Relaxed structures: Pt3V on amorphous Al2O3

The learned potential PET-MAD made the oxide and the electrode by melting and quenching. DFT then relaxed the atoms toward forces of 0.1 eV/Å.

A periodic stack of oxide and electrode (Al58O87Pt62V20), relaxed in r2SCAN:
227
Lattice="10.5 0 0 0 10.5 0 0 0 28.347" pbc="T T T"
O 8.707 2.498 0.105
Al 1.408 3.099 0.353
O 0.602 6.703 0.409
O 6.284 6.732 0.405
Al 8.229 10.185 0.365
Al 4.598 1.413 0.525
O 3.183 2.531 0.537
O 8.748 8.401 0.512
O 8.831 5.836 0.636
O 0.741 1.377 1.128
Al 4.962 5.815 1.132
O 0.003 3.952 1.159
Al 7.331 7.765 1.336
O 2.222 9.233 1.285
O 6.71 9.373 1.439
O 3.355 6.445 1.454
Al 10.289 5.633 1.753
O 8.413 0.641 1.909
Al 9.016 2.359 1.874
O 5.611 1.387 1.972
O 7.685 3.441 2.486
O 5.621 5.03 2.526
Al 6.725 0.064 2.713
Al 0.718 1.019 2.832
O 0.97 6.268 2.938
O 7.233 7.035 2.938
Al 2.024 9.411 2.932
Al 6.258 2.566 3.132
Al 7.499 5.166 3.102
Al 2.67 6.514 3.071
O 9.25 5.49 3.338
O 0.266 9.836 3.349
O 10.194 2.326 3.364
O 2.371 0.61 3.467
O 2.678 8.098 3.881
O 3.166 5.138 4.005
O 7.041 1.243 4.066
O 5.848 9.406 4.058
O 4.958 3.082 4.159
Al 4.974 4.888 4.247
Al 6.397 7.724 4.313
Al 10.483 6.146 4.428
O 6.87 4.752 4.728
O 5.096 6.638 4.819
Al 10.495 3.016 5.024
Al 10.437 9.442 5.057
Al 2.384 0.858 5.268
O 0.654 4.722 5.281
O 0.273 7.695 5.253
O 1.439 2.239 5.522
Al 5.122 10.006 5.642
O 4.099 0.973 5.739
Al 7.693 1.264 5.714
O 8.892 2.702 5.715
Al 2.447 4.848 5.653
O 7.466 7.764 5.713
Al 2.26 8.188 5.674
O 1.559 9.839 5.754
O 9.031 10.233 5.767
Al 4.803 2.634 5.886
Al 7.623 3.916 6.107
O 4.038 8.708 6.193
O 3.903 4.085 6.259
O 2.684 6.548 6.287
O 6.499 2.565 6.379
Al 4.425 6.975 6.465
O 6.624 10.415 6.491
Al 7.889 9.222 6.685
O 8.23 5.192 7.081
Al 7.373 6.68 7.24
O 5.668 6.542 7.544
O 7.997 8.148 8.047
Pt 9.82 1.954 9.238
Pt 1.911 2.763 9.203
Pt 4.375 3.854 9.327
Pt 8.223 4.368 9.286
Pt 0.06 9.511 9.545
Pt 2.82 10.001 9.537
Pt 6.526 2.134 9.572
Pt 10.191 6.562 9.748
Pt 6.142 6.226 9.776
V 8.254 8.099 9.91
Pt 5.526 10.102 9.934
Pt 2.185 5.388 10.012
Pt 8.166 0.099 10.176
V 4.128 1.613 10.282
V 0.039 4.107 10.26
Pt 4.183 7.824 10.376
V 1.101 0.943 10.558
V 1.618 7.872 10.61
V 6.225 4.137 10.983
Pt 8.426 2.957 11.469
Pt 8.18 6.188 11.637
Pt 3.652 3.85 12.052
Pt 7.99 8.981 12.229
V 5.447 9.057 12.274
Pt 2.968 1.302 12.378
Pt 0.274 6.407 12.433
Pt 2.966 6.42 12.356
Pt 0.176 9.098 12.384
Pt 2.941 9.16 12.437
Pt 5.623 0.971 12.544
Pt 0.841 3.81 12.491
Pt 5.615 6.28 12.528
Pt 0.341 1.214 12.863
Pt 8.187 0.963 13.268
Pt 6.219 3.583 13.367
V 9.22 3.453 13.745
V 9.15 7.579 14.034
V 4.1 4.862 14.207
V 1.529 7.969 14.191
Pt 7.935 5.498 14.29
Pt 6.685 8.104 14.309
Pt 4.07 7.5 14.538
Pt 4.182 2.272 14.616
Pt 2.26 0.052 14.716
Pt 1.737 5.482 14.653
Pt 1.381 2.663 15.045
Pt 10.127 9.825 15.001
Pt 5.043 10.178 15.021
V 6.654 1.651 15.207
V 7.687 9.999 15.568
Pt 9.306 1.858 15.652
Pt 10.031 4.671 15.932
Pt 5.676 5.815 15.907
Pt 10.453 7.378 16.212
Pt 7.32 3.783 16.291
Pt 3.411 3.952 16.508
Pt 2.572 8.548 16.457
Pt 7.763 7.474 16.652
V 3.623 0.774 16.803
V 5.193 8.283 16.798
V 1.993 6.122 17.039
Pt 1.026 0.721 17.136
V 1.107 3.203 17.463
Pt 9.396 9.531 17.564
Pt 7.517 1.012 17.657
Pt 5.342 2.488 17.708
Pt 9.144 3.125 18.148
V 5.378 5.092 18.142
Pt 7.901 5.449 18.443
Pt 5.47 10.136 18.361
Pt 3.685 7.304 18.637
Pt 0.105 5.392 18.694
Pt 1.047 7.902 18.758
Pt 2.951 2.024 18.929
Pt 2.825 4.743 18.91
Pt 2.917 9.866 18.871
Pt 6.278 7.488 18.954
V 9.83 0.996 19.103
V 9.081 7.569 19.186
Pt 8.006 9.764 19.734
Pt 0.571 2.981 20.049
Pt 1.124 0.433 20.403
O 2.397 5.634 20.779
O 9.538 7.334 21.001
Al 0.834 6.594 21.138
O 7.998 4.378 21.203
O 5.068 4.282 21.343
Al 6.627 5.21 21.634
O 6.777 6.924 21.678
Al 9.508 3.904 21.857
Al 3.68 5.316 21.852
O 7.31 9.275 21.855
Al 8.304 7.791 22.131
O 0.17 5.233 22.298
O 1.553 7.685 22.333
Al 5.635 8.201 22.386
O 4.214 6.981 22.492
O 6.807 1.929 22.699
Al 5.59 3.167 22.73
Al 6.87 0.175 22.823
O 5.13 9.97 22.844
O 2.863 4.464 23.213
O 9.208 3.212 23.415
O 6.098 4.761 23.45
Al 2.698 7.383 23.591
O 4.431 2.217 23.69
Al 1.162 4.97 23.715
O 8.837 7.59 23.805
Al 4.103 0.314 24.004
O 6.239 7.777 24.009
O 8.104 0.282 24.051
Al 8.181 2.097 24.217
Al 2.798 2.896 24.314
O 2.448 0.95 24.367
Al 5.581 6.163 24.394
O 1.225 6.554 24.589
O 1.163 3.487 24.664
O 2.982 8.891 24.701
Al 10.316 7.628 24.792
O 3.913 6.446 24.927
O 0.079 9.422 25.005
Al 7.623 7.706 25.243
Al 1.693 10.091 25.228
O 5.051 0.448 25.499
O 9.427 1.654 25.548
O 6.912 2.511 25.525
Al 5.184 2.208 25.676
Al 9.013 10.375 25.651
O 3.717 3.224 25.83
O 6.727 6.207 25.79
Al 10.477 3.031 25.875
Al 3.835 7.809 25.97
O 7.582 9.285 26.038
O 9.334 7.297 26.245
O 9.846 4.437 26.611
O 5.23 8.391 26.668
Al 5.928 9.956 26.773
O 1.836 10.232 27.004
O 0.962 2.288 27.169
Al 7.198 2.4 27.397
Al 6.375 5.615 27.355
O 2.777 7.698 27.367
Al 3.738 3.674 27.549
O 9.584 10.397 27.49
O 5.304 2.45 27.556
O 7.27 4.201 27.647
O 7.01 0.593 27.691
Al 0.567 0.705 27.827
O 4.736 5.099 27.866
O 2.22 4.605 27.965
Al 9.603 7.166 27.954
Al 9.012 4.241 28.085
Al 2.958 9.365 28.116
O 4.4 10.357 28.134
Al 2.239 6.322 28.334

A periodic stack of oxide and electrode (Al58O87Pt62V20), relaxed in r2SCAN:
227
Lattice="10.5 0 0 0 10.5 0 0 0 27.7023" pbc="T T T"
O 1.725 1.474 0.171
O 6.161 7.244 0.616
Al 7.778 1.299 0.734
Al 1.512 7.74 0.784
O 1.51 9.497 0.836
O 3.505 7.841 0.919
Al 6.456 3.813 1.008
O 4.514 3.509 1.088
O 10.471 2.93 1.186
Al 0.936 4.444 1.229
Al 10.092 9.675 1.247
O 1.674 6.13 1.543
Al 1.857 0.545 1.638
O 10.298 7.932 1.683
O 7.711 2.832 1.821
O 8.609 0.165 1.919
O 9.779 5.075 1.935
Al 9.264 3.427 2.338
Al 6.546 6.797 2.325
O 6.307 5.019 2.382
Al 3.602 3.06 2.533
O 0.459 0.261 2.617
Al 3.849 7.941 2.634
O 2.094 3.963 2.667
Al 9.788 6.632 2.726
O 3.173 1.277 2.754
O 8.086 7.003 3.147
O 5.551 8.075 3.098
Al 2.047 5.647 3.2
Al 9.467 0.666 3.431
O 3.53 6.459 3.56
O 3.015 9.128 3.63
O 9.48 2.434 3.785
O 0.569 6.212 3.941
O 4.559 3.468 3.969
Al 6.353 4.19 4.099
Al 3.568 0.25 4.18
O 8.142 4.739 4.441
O 5.33 0.052 4.612
O 9.063 10.086 4.673
Al 5.695 8.811 4.763
O 5.99 5.778 4.949
Al 7.723 6.455 4.915
O 6.939 2.721 5.034
Al 8.838 3.301 5.24
Al 4.321 6.266 5.211
O 7.132 8.168 5.436
Al 2.639 8.625 5.499
Al 3.589 3.41 5.562
O 4.333 7.996 5.627
Al 6.022 1.387 5.739
Al 0.315 6.166 5.73
O 9.26 7.034 5.671
Al 8.787 8.778 5.728
O 2.733 10.386 5.739
O 2.067 2.605 5.93
O 10.366 4.396 5.933
O 3.32 5.062 5.852
O 1.532 7.448 6.059
O 4.415 1.962 6.202
O 9.418 2.116 6.468
Al 0.523 2.94 6.832
O 7.043 0.639 6.936
Al 2.804 1.213 6.971
O 9.301 9.494 7.211
Al 8.79 0.697 7.356
O 1.086 1.244 7.67
Pt 7.26 5.516 8.731
Pt 2.047 6.648 8.655
Pt 9.916 5.728 8.782
Pt 6.669 8.065 8.788
Pt 6.389 0.193 8.999
Pt 4.679 6.066 8.985
Pt 9.467 8.426 9.016
Pt 6.665 2.948 9.055
Pt 1.44 3.88 9.066
Pt 3.796 0.833 9.219
Pt 9.355 3.114 9.28
Pt 4.059 3.458 9.304
V 1.194 1.385 9.473
Pt 4.092 8.633 9.489
Pt 1.534 9.264 9.503
Pt 9.297 0.467 9.804
V 2.818 5.482 10.539
V 5.972 4.657 10.768
V 7.761 8.74 10.807
V 7.317 1.427 10.922
Pt 0.392 7.145 10.87
V 10.464 4.506 11.098
Pt 8.347 6.056 11.076
Pt 5.773 7.261 11.41
Pt 5.498 10.133 11.423
Pt 2.558 0.376 11.539
Pt 2.342 3.087 11.571
Pt 5 2.416 11.687
V 0.52 9.466 11.751
Pt 10.453 1.929 11.876
Pt 3.059 7.663 11.913
Pt 8.183 3.503 11.975
Pt 8.809 10.326 12.443
Pt 4.185 5.076 12.59
Pt 1.541 5.363 12.872
V 6.715 5.439 12.962
Pt 8.015 7.724 13.097
Pt 6.928 1.566 13.408
Pt 9.363 5.463 13.517
Pt 0.785 7.762 13.517
V 3.418 1.774 13.655
Pt 3.81 9.725 13.729
Pt 1.268 0.182 13.937
Pt 5.056 7.169 14.011
Pt 1.17 2.96 14.116
Pt 6.425 9.523 14.059
Pt 5.429 3.512 14.37
V 8.033 3.567 14.636
Pt 9.37 1.469 14.702
Pt 9.437 9.133 14.85
Pt 2.698 7.777 15.375
Pt 5.034 1.005 15.588
Pt 6.952 5.617 15.62
Pt 1.677 5.247 15.669
V 7.537 0.277 15.911
Pt 3.155 2.877 15.953
Pt 4.343 5.457 16.031
V 4.962 8.776 16.005
Pt 9.603 4.96 16.09
V 0.278 7.423 16.098
V 2.887 10.178 16.197
Pt 7.486 8.201 16.27
Pt 0.312 0.139 16.472
V 0.534 2.676 16.529
V 5.712 3.345 16.827
Pt 8.199 2.525 16.948
V 3.127 6.979 17.661
V 8.244 6.069 17.84
Pt 5.721 7.036 17.893
Pt 6.259 0.75 18.007
Pt 8.811 0.199 18.213
Pt 2.065 1.055 18.151
Pt 9.449 8.123 18.238
Pt 1.511 8.86 18.186
Pt 1.954 3.816 18.3
Pt 0.885 6.247 18.279
Pt 4.218 9.344 18.338
V 4.222 2.158 18.39
Pt 9.789 4.045 18.627
Pt 4.456 4.731 18.628
V 7.025 8.911 18.685
Pt 7.088 4.172 18.795
O 4.282 1.994 20.357
Al 2.739 0.477 20.475
O 7.158 8.654 20.571
O 7.096 1.047 20.713
O 9.692 3.448 20.756
O 4.249 4.564 20.866
O 1.692 9.666 20.921
O 9.541 0.784 21.149
Al 8.454 2.224 21.068
O 1.893 1.957 21.201
Al 8.149 10.054 21.227
Al 5.443 1.027 21.303
Al 3.247 3.189 21.341
O 4.245 10.184 21.323
Al 0.657 3.157 21.652
O 4.98 7.336 21.677
Al 6.801 7.331 21.699
Al 0.23 10.066 21.667
O 1.849 4.432 21.949
O 6.768 5.497 21.97
Al 4.964 5.595 22
O 9.457 8.877 21.951
Al 4.071 8.729 22.317
O 7.906 2.756 22.726
O 5.631 1.649 22.892
O 7.604 10.22 22.912
O 3.528 3.026 23.168
Al 7.658 4.47 23.165
O 7.39 7.617 23.315
O 0.178 2.853 23.364
O 0.597 10.496 23.382
Al 2.72 4.55 23.482
O 2.705 8.588 23.473
Al 8.686 8.852 23.612
O 4.253 5.497 23.656
Al 7.23 1.235 23.771
O 5.078 9.018 23.776
O 9.086 5.048 24.034
Al 10.436 1.357 24.27
Al 4.577 2.038 24.281
Al 1.223 9.103 24.27
Al 0.003 4.167 24.539
O 10.21 8.252 24.567
O 6.755 4.521 24.721
O 1.576 5.009 24.745
Al 6.37 8.249 24.67
O 3.456 0.759 24.753
O 8.809 0.942 24.776
Al 3.698 9.488 24.843
O 6.061 1.151 25.175
Al 5.089 5.159 25.266
O 7.801 9.069 25.282
O 0.936 1.675 25.646
O 4.469 3.446 25.674
O 5.994 6.832 25.75
Al 8.277 4.708 25.801
O 2.09 9.533 25.755
O 9.714 3.688 26.062
Al 2.37 0.772 26.323
Al 9.987 7.745 26.271
O 4.838 9.066 26.274
Al 8.528 10.412 26.337
Al 2.046 5.584 26.42
O 3.778 6.075 26.419
O 8.745 6.477 26.398
Al 5.613 0.237 26.629
O 1.06 7.053 26.829
Al 7.158 6.56 27.085
O 4.08 0.981 27.185
Al 0.175 2.387 27.194
Al 4.603 7.519 27.242
O 9.64 9.223 27.176
O 9.194 1.312 27.322
Al 4.65 2.636 27.256
O 1.55 4.204 27.318
O 7.108 4.819 27.326
O 7.084 10.389 27.464
O 6.337 2.291 27.655

A periodic stack of oxide and electrode (Al58O87Pt62V20), relaxed in r2SCAN:
227
Lattice="10.5 0 0 0 10.5 0 0 0 28.5199" pbc="T T T"
O 8.393 8.303 0.01
O 0.089 10.362 0.227
O 6.019 0.09 0.262
O 8.146 1.716 0.349
O 5.788 7.408 0.251
Al 6.655 8.888 0.533
Al 6.552 5.884 0.592
Al 9.468 7.078 0.801
Al 9.642 1.045 0.984
Al 3.525 6.033 1.181
Al 2.238 1.376 1.433
O 5.138 5.111 1.442
Al 1.869 8.637 1.445
O 8.033 6.28 1.596
Al 7.014 0.875 1.728
O 0.45 7.487 1.742
O 0.5 1.806 1.957
O 3.125 2.706 1.988
O 2.256 5.21 2.106
O 3.246 7.63 2.138
O 6.11 2.266 2.239
O 6.84 9.503 2.208
O 2.238 10.255 2.232
O 8.746 0.726 2.51
Al 5.497 3.8 2.725
Al 1.011 6.106 3.021
Al 2.577 3.718 3.256
Al 8.126 5.898 3.308
O 9.852 5.474 3.367
Al 10.075 1.319 3.464
O 6.93 4.578 3.665
O 4.185 4.229 3.908
Al 6.729 8.93 3.851
Al 2.22 0.22 3.965
Al 3.462 7.797 3.979
O 7.902 7.516 4.07
O 1.583 7.339 4.208
O 5.298 7.892 4.21
O 1.415 4.592 4.314
O 0.469 0.041 4.39
O 2.529 1.898 4.41
O 9.703 2.662 4.486
O 3.23 9.483 4.671
Al 10.235 4.358 4.781
O 6.866 10.333 4.891
Al 7.072 4.31 5.468
Al 4.061 4.903 5.525
O 8.579 5.377 5.536
O 3.601 6.626 5.499
O 5.19 2.281 5.631
Al 8.428 7.191 5.739
Al 6.54 1.236 5.867
Al 3.49 2.122 5.91
Al 5.321 7.204 5.893
Al 1.127 7.423 5.907
O 9.909 8.134 5.904
O 5.722 5.35 6.03
Al 0.089 9.816 6.006
O 7.666 2.7 6.074
Al 9.418 2.369 6.288
O 0.072 3.697 6.52
O 3.025 3.819 6.496
Al 3.264 9.64 6.489
O 6.973 7.754 6.556
O 1.597 8.992 6.61
O 9.858 0.719 6.704
O 3.154 0.777 6.923
O 4.685 8.667 6.904
O 0.949 6.116 7.076
Al 1.522 4.346 7.324
O 6.686 0.327 7.482
Al 6.283 9.043 7.59
Pt 9.502 1.354 8.738
V 0.381 6.38 8.882
Pt 9.146 4.173 8.987
V 7.318 0.519 9.2
Pt 3.051 6.294 9.305
Pt 8.512 6.7 9.296
Pt 9.105 9.217 9.578
Pt 1.307 4.252 9.761
Pt 1.246 8.357 9.772
Pt 6.575 8.616 9.918
Pt 5.819 5.891 10.001
Pt 3.223 2.272 10.086
Pt 3.949 8.55 10.094
Pt 5.963 2.961 10.247
Pt 5.178 0.393 10.421
V 3.721 4.538 10.611
Pt 0.675 1.824 10.86
Pt 8.589 2.4 10.887
V 7.892 4.874 11.004
Pt 0.138 9.784 11.716
Pt 2.777 10.444 11.691
Pt 10.239 4.555 12.142
Pt 8.704 7.022 12.053
V 6.799 1.331 12.153
V 4.387 2.066 12.296
Pt 0.79 7.14 12.258
Pt 5.996 7.386 12.319
Pt 7.737 9.596 12.289
Pt 5.514 4.603 12.457
Pt 3.372 7.736 12.511
Pt 2.475 5.055 12.616
V 1.764 2.655 12.766
Pt 5.098 10.058 13.13
Pt 9.409 1.08 13.224
Pt 7.962 3.466 13.286
V 1.622 9.212 13.604
Pt 7.365 6.002 14.123
Pt 2.816 0.859 14.226
Pt 9.62 8.956 14.194
V 4.626 6.325 14.253
V 9.907 6.355 14.282
Pt 5.909 1.899 14.402
Pt 0.029 3.181 14.399
Pt 3.82 3.673 14.38
V 7.694 0.276 14.718
Pt 2.204 6.913 14.773
Pt 6.667 8.499 14.843
V 0.388 0.712 15.358
V 6.203 4.167 15.384
Pt 8.672 4.534 15.962
Pt 4.738 10.416 15.979
Pt 2.028 2.679 16.091
Pt 2.136 9.359 16.07
Pt 0.871 5.116 16.234
Pt 4.402 7.745 16.35
Pt 10.407 7.69 16.37
Pt 7.376 1.857 16.741
Pt 4.107 5.159 16.734
Pt 4.637 2.513 16.794
Pt 7.016 6.562 16.826
Pt 8.809 9.972 16.799
Pt 10.011 2.369 16.948
V 6.506 9.172 17.231
V 2.169 7.003 17.476
V 2.841 0.842 17.654
V 6.381 4.242 17.733
V 9.328 5.996 17.898
Pt 0.59 10.406 18.137
V 2.154 3.993 18.228
Pt 4.994 0.046 18.722
V 8.902 1.068 18.823
Pt 2.839 8.932 18.827
Pt 8.095 8.283 18.889
Pt 5.379 7.915 19.026
Pt 0.317 7.862 19.062
Pt 6.38 2.197 19.224
Pt 8.713 3.606 19.153
Pt 0.791 2.345 19.332
Pt 3.284 5.811 19.285
Pt 3.555 2.349 19.436
Pt 7.211 5.841 19.435
Pt 0.456 5.13 19.547
O 9.047 0.681 20.588
Al 8.353 9.527 21.084
Al 7.866 1.837 21.42
O 3.198 6.037 21.359
O 10.116 8.909 21.439
O 6.827 5.68 21.54
O 7.126 0.161 21.916
O 5.113 8.351 21.93
O 2.433 9.138 21.853
O 4.593 1.046 22.002
O 1.151 1.283 22.007
O 9.524 5.696 22.024
O 6.764 3.118 22.083
Al 3.379 7.701 22.073
O 9.161 2.933 22.168
Al 8.071 4.506 22.193
Al 0.918 9.903 22.151
Al 2.905 1.569 22.253
O 3.525 3.303 22.305
Al 6.433 7.199 22.301
Al 9.556 7.429 22.289
O 7.922 8.134 22.253
Al 5.51 10.074 22.411
Al 5.192 2.672 22.606
Al 0.288 2.728 22.778
Al 2.846 4.962 22.942
O 1.062 4.373 23.112
O 3.198 6.827 23.6
O 0.448 9.816 23.848
Al 10.15 5.388 23.869
O 10.368 7.189 23.866
O 2.798 0.994 23.98
O 8.272 4.933 23.979
O 6.048 6.817 23.997
O 5.192 9.999 24.133
O 5.368 2.348 24.329
O 0.264 2.155 24.458
O 3.749 4.67 24.539
Al 1.281 0.562 24.831
Al 4.447 6.315 24.809
Al 4.32 0.979 24.924
Al 7.133 5.817 24.989
Al 0.664 8.316 25.04
Al 4.865 3.563 25.571
O 10.385 4.88 25.631
Al 5.391 9.128 25.689
O 5.784 5.064 25.796
O 1.884 9.499 25.803
Al 0.029 3.044 25.997
O 1.507 6.962 26.044
O 4.305 7.707 25.995
O 3.611 2.398 26.058
O 8.226 6.521 26.189
O 6.975 8.986 26.273
O 4.603 0.037 26.43
O 10.026 8.87 26.362
O 0.977 1.215 26.57
Al 8.424 8.247 26.737
O 8.935 3.246 26.77
Al 8.96 5.089 27.017
Al 2.804 7.747 26.974
Al 1.216 5.548 27.123
Al 2.332 2.242 27.165
O 5.861 2.518 27.236
O 1.358 3.7 27.186
Al 0.843 9.849 27.288
Al 4.928 1.078 27.808
Al 7.478 2.93 27.786
O 2.795 6.184 28.043
O 7.476 4.708 28.119
O 10.155 5.913 28.089
O 2.1 8.813 28.225
O 3.125 1.272 28.393

A periodic stack of oxide and electrode (Al58O87Pt62V20), relaxed in r2SCAN:
227
Lattice="10.5 0 0 0 10.5 0 0 0 27.6846" pbc="T T T"
O 8.069 10.482 0.151
Al 4.679 4.851 0.465
Al 7.4 6.746 0.546
O 7.96 2.394 0.636
O 5.158 3.075 0.618
O 5.649 6.246 0.666
O 4.352 0.427 1.04
O 2.964 5.053 0.993
O 3.473 8.201 1.072
Al 2.708 9.886 1.219
Al 0.546 1.825 1.335
O 0.446 6.114 1.287
Al 1.875 7.32 1.291
O 6.713 8.287 1.463
Al 6.644 2.862 1.675
Al 8.239 0.605 1.766
O 1.369 3.246 1.83
O 1.942 0.851 1.922
Al 5.049 7.739 1.877
O 1.169 8.883 1.941
O 8.153 6.444 2.209
O 9.719 1.432 2.424
O 6.689 1.202 2.496
Al 1.894 4.844 2.521
O 8.811 9.564 2.532
Al 5.11 0.436 2.644
O 6.452 4.186 2.705
Al 9.818 6.026 2.672
Al 7.832 8.132 2.832
O 2.307 6.617 2.988
O 4.935 9.262 3.038
Al 2.498 2.192 3.074
Al 10.401 9.037 3.198
O 5.129 6.771 3.393
O 3.083 3.859 3.485
O 0.307 4.908 3.622
O 4.063 1.422 3.664
O 9.684 7.482 3.731
Al 6.187 5.447 3.85
Al 10.149 1.277 4.118
O 1.269 1.915 4.337
O 7.188 8.107 4.492
Al 5.478 8.702 4.644
O 10.379 10.099 4.6
Al 2.813 7.058 4.654
O 8.717 1.787 5.031
Al 3.624 4.215 5.11
O 7.553 5.525 5.061
O 5.258 4.743 5.263
Al 8.59 7.024 5.302
O 5.792 10.425 5.283
Al 4.452 1.279 5.448
Al 0.694 4.978 5.367
O 2.446 5.47 5.459
O 3.977 8.206 5.464
O 1.569 7.918 5.582
Al 7.202 0.983 5.716
O 6.061 2.321 5.775
O 2.899 0.371 5.983
O 3.368 2.745 6.043
O 10.059 6.094 6.033
Al 1.715 1.857 6.113
Al 6.728 4.066 6.083
O 0.589 3.483 6.256
O 9.186 8.349 6.327
Al 9.902 10.017 6.407
Al 9.554 2.615 6.532
Al 2.565 9.188 6.487
O 0.116 1.177 6.704
Al 0.244 7.556 6.832
O 8.178 3.564 6.943
O 8.193 0.186 7.009
O 0.773 9.273 7.322
Pt 4.113 3.228 8.212
Pt 4.285 7.187 8.546
Pt 6.664 2.453 8.646
V 7.958 0.003 8.845
Pt 3.353 9.626 8.879
Pt 5.928 5.113 9.07
Pt 2.539 5.186 9.19
Pt 0.108 6.383 9.181
Pt 10.037 8.949 9.281
Pt 0.474 3.603 9.365
Pt 8.49 4.563 9.441
Pt 7.758 7.185 9.367
Pt 5.949 9.379 9.374
V 4.769 1.21 9.484
Pt 2.248 1.632 9.464
V 2.214 7.539 9.95
Pt 8.874 1.984 10.095
V 1.397 9.99 10.393
V 5.443 7.153 10.647
Pt 4.28 3.502 10.811
V 6.744 3.394 11.006
Pt 6.475 0.82 11.289
V 9.313 7.652 11.297
V 1.691 4.086 11.459
Pt 9.175 10.22 11.471
V 9.8 4.269 11.564
Pt 3.715 0.965 11.728
Pt 0.633 1.708 11.693
Pt 3.49 6.062 11.708
Pt 3.53 8.808 11.665
Pt 7.254 5.862 11.839
Pt 7.022 8.669 11.887
Pt 0.865 6.423 12.069
Pt 1.004 9.294 12.694
Pt 7.917 3.366 13.222
Pt 5.354 4.45 13.177
Pt 5.191 7.275 13.337
V 5.478 2.037 13.415
Pt 2.92 3.115 13.444
Pt 9.31 5.715 13.598
Pt 5.127 10.1 13.558
Pt 7.738 0.586 13.655
Pt 0.119 3.211 13.832
Pt 9.094 8.654 13.753
V 10.191 0.698 13.886
Pt 2.406 0.572 14.28
Pt 2.781 5.639 14.325
Pt 2.844 8.316 14.411
V 0.606 7.045 14.528
V 6.99 6.015 14.575
Pt 6.767 8.63 15.157
Pt 7.023 2.348 15.574
Pt 0.63 9.304 15.623
Pt 4.304 2.239 15.684
V 1.898 3.714 15.689
Pt 8.848 4.336 15.856
Pt 5.507 4.614 15.94
Pt 4.702 7.11 16.032
Pt 8.892 7.14 15.96
Pt 0.558 1.584 16.081
Pt 4.315 9.967 16.073
Pt 8.728 0.036 16.156
Pt 0.626 5.758 16.713
V 2.249 7.574 16.816
V 6.324 0.522 16.988
V 2.748 1.296 17.316
Pt 3.141 5.238 17.392
V 6.006 8.573 17.603
V 7.046 3.765 17.748
Pt 9.185 2.325 17.795
Pt 1.443 3.224 18.108
Pt 10.185 8.361 18.057
Pt 2.061 9.637 18.229
V 10.361 0.29 18.444
Pt 9.077 4.943 18.375
Pt 5.666 5.614 18.389
Pt 7.758 7.255 18.43
Pt 4.232 2.809 18.474
Pt 3.931 7.752 18.677
Pt 7.918 9.927 18.704
Pt 4.573 10.486 18.779
Pt 6.746 1.785 19.025
O 9.489 5.896 20.186
O 10.485 0.481 20.424
Al 9.862 7.631 20.449
O 2.968 0.133 21.043
Al 1.339 9.892 20.967
O 1.009 8.113 21.101
O 7.699 1.699 21.209
Al 9.41 1.523 21.406
Al 9.111 4.702 21.386
O 10.106 3.189 21.524
O 7.361 4.383 21.5
O 8.716 8.302 21.546
O 4.915 2.818 21.604
Al 3.566 1.635 21.663
O 6.077 7.166 21.893
Al 6.64 2.85 21.967
O 2.534 3.053 22.037
O 0.761 5.607 22.054
Al 1.054 3.89 22.318
Al 1.913 6.997 22.282
O 3.316 5.717 22.378
O 3.376 8.16 22.456
Al 7.287 8.394 22.501
Al 4.036 4.105 22.574
Al 7.096 5.817 22.729
O 1.329 10.185 22.816
Al 4.594 6.892 22.871
O 8.873 5.513 22.96
O 9.347 0.895 23.133
Al 3.075 9.773 23.086
O 6.774 9.897 23.111
O 5.585 4.981 23.211
O 3.964 0.82 23.261
O 6.553 2.118 23.678
Al 7.651 0.688 23.772
Al 10.404 5.854 23.816
Al 0.262 0.326 24.026
O 0.613 4.154 23.997
O 1.104 7.228 23.986
O 7.335 7.288 23.951
Al 4.89 1.852 24.349
O 4.14 3.435 24.291
O 4.745 6.766 24.712
O 3.004 9.185 24.824
O 0.871 1.719 24.998
Al 4.971 4.951 25.012
Al 0.169 3.313 25.43
Al 6.359 7.284 25.413
Al 1.462 8.28 25.408
O 7.951 0.432 25.516
O 9.692 5.819 25.455
O 0.484 9.801 25.463
O 6.624 5.274 25.725
O 8.932 3.134 25.856
O 4.709 1.056 25.952
Al 4.086 9.815 26.047
Al 8.298 4.847 26.055
O 5.654 9.034 26.058
Al 1.31 0.742 26.445
O 3.992 4.662 26.508
Al 7.319 9.528 26.603
O 0.836 4.349 26.748
O 7.607 7.757 26.692
Al 8.612 1.551 26.889
O 1.238 7.319 26.934
O 2.574 2.275 27.147
Al 10.473 5.961 27.136
O 2.576 10.14 27.105
Al 2.454 4.046 27.255
O 10.44 1.355 27.434
Al 4.212 1.743 27.543
O 8.679 5.531 27.639
